Relaxed surfaces of ThSc2N3 (P-3m1)

Miller indices refer to the conventional cell with roughly a = 3.4 Å, c = 8.1 Å. A slab's termination, or an adsorbate's site, needn't be the most stable one. Unless it was free, the lattice is the bulk crystal's, which may come from another functional.

A (10-12) slab (15 N, 10 Sc and 5 Th atoms), relaxed in r2SCAN:
30
Lattice="3.3295 0 0 0 10.1197 0 0 0 25.3545" pbc="T T F"
Th 0 6.948 7.748
N 1.665 5.147 7.945
N 1.665 8.671 8.012
N 1.665 1.753 8.057
Sc 0 3.271 8.076
Sc 0 0.195 8.18
N 0 3.267 10.145
N 0 7.032 10.138
N 0 0.06 10.292
Sc 1.665 1.728 10.318
Sc 1.665 8.627 10.34
Th 1.665 5.168 10.37
N 1.665 1.59 12.51
Sc 0 0.083 12.555
Th 0 3.547 12.677
N 1.665 8.607 12.677
N 1.665 5.504 12.845
Sc 0 7.011 12.799
Th 1.665 1.926 14.984
Sc 1.665 5.366 15.037
Sc 1.665 8.587 15.015
N 0 7.034 15.062
N 0 0.062 15.216
N 0 3.827 15.209
Sc 0 6.899 17.175
Sc 0 3.823 17.279
N 1.665 5.341 17.298
N 1.665 8.542 17.342
N 1.665 1.947 17.41
Th 0 0.146 17.607

A (10-12) slab with NSc2Th beyond the crystal's formula (28 N, 20 Sc and 10 Th atoms), relaxed in r2SCAN:
58
Lattice="3.3295 0 0 0 20.2394 0 0 0 27.6092" pbc="T T F"
Th 0 17.227 7.811
N 1.665 1.753 8.092
Sc 0 3.075 8.071
N 1.665 18.895 8.066
Sc 0 0.146 8.234
Th 1.665 15.101 10.027
N 0 3.371 10.137
Th 1.665 5.475 10.108
N 0 13.245 10.126
N 0 17.171 10.145
N 0 0.113 10.32
Sc 1.665 1.739 10.339
N 0 7.097 10.421
Sc 1.665 11.717 10.401
Sc 1.665 18.71 10.358
N 0 10.15 10.517
Sc 1.665 8.713 10.606
N 1.665 1.66 12.517
Th 0 13.707 12.529
Sc 0 17.071 12.539
Sc 0 0.08 12.552
Th 0 3.589 12.606
N 1.665 5.448 12.616
N 1.665 11.788 12.586
N 1.665 15.581 12.636
N 1.665 18.723 12.577
N 1.665 8.592 12.73
Sc 0 10.188 12.728
Sc 0 7.026 12.789
Sc 1.665 18.664 14.82
Sc 1.665 15.503 14.881
N 0 17.098 14.879
N 0 0.003 14.993
Th 1.665 1.862 15.003
N 0 6.967 15.032
N 0 10.109 14.973
N 0 13.902 15.023
N 0 3.791 15.092
Sc 1.665 5.371 15.057
Sc 1.665 8.619 15.07
Th 1.665 11.984 15.08
Sc 0 16.977 17.003
N 1.665 15.54 17.092
Sc 0 13.973 17.209
N 1.665 18.594 17.188
Sc 0 3.712 17.271
N 1.665 5.338 17.289
Sc 0 6.98 17.251
N 1.665 2.08 17.472
N 1.665 8.519 17.465
N 1.665 12.446 17.483
Th 0 20.216 17.502
Th 0 10.589 17.582
Sc 1.665 5.305 19.375
Sc 1.665 2.376 19.538
N 0 3.698 19.517
N 0 6.795 19.543
Th 1.665 8.463 19.798

A (10-12) slab with Sc2 beyond the crystal's formula (30 N, 22 Sc and 10 Th atoms), relaxed in r2SCAN:
62
Lattice="3.3295 0 0 0 20.2394 0 0 0 27.7239" pbc="T T F"
N 1.665 4.887 7.75
Sc 0 3.608 7.941
Th 0 6.892 7.977
N 1.665 8.685 8.15
N 1.665 11.793 8.147
Sc 0 13.104 8.105
Sc 0 10.151 8.301
N 0 3.151 10.014
Th 1.665 15.56 10.097
N 0 13.449 10.167
Th 1.665 5.143 10.302
Sc 1.665 1.582 10.402
N 0 7.079 10.408
N 0 10.207 10.408
Sc 1.665 11.818 10.392
N 0 17.199 10.402
N 0 0.037 10.507
Sc 1.665 8.59 10.485
Sc 1.665 18.816 10.582
N 1.665 1.645 12.575
Th 0 3.552 12.622
N 1.665 11.784 12.596
Th 0 13.695 12.628
N 1.665 15.544 12.599
Sc 0 0.078 12.715
Sc 0 6.989 12.732
N 1.665 8.626 12.73
Sc 0 10.205 12.659
N 1.665 18.688 12.701
N 1.665 5.463 12.807
Sc 0 17.123 12.753
N 0 20.227 14.917
Sc 1.665 5.373 15.009
N 0 7.002 15.023
Sc 1.665 8.567 14.971
N 0 17.064 14.994
Sc 1.665 18.701 14.992
Th 1.665 1.899 15.102
N 0 3.806 15.149
N 0 10.147 15.125
Th 1.665 11.995 15.096
N 0 13.906 15.128
Sc 1.665 15.486 15.065
Sc 0 6.875 17.142
N 1.665 5.414 17.217
Sc 0 17.1 17.239
Sc 0 3.869 17.322
N 1.665 8.491 17.322
Sc 0 13.873 17.332
N 1.665 15.483 17.316
N 1.665 18.611 17.316
Th 0 0.308 17.422
Th 0 10.13 17.626
N 1.665 12.241 17.557
N 1.665 2.299 17.71
Sc 1.665 15.54 19.423
Sc 1.665 12.587 19.619
N 0 13.897 19.577
N 0 17.005 19.574
Th 1.665 18.799 19.747
Sc 1.665 1.843 19.783
N 0 0.564 19.973
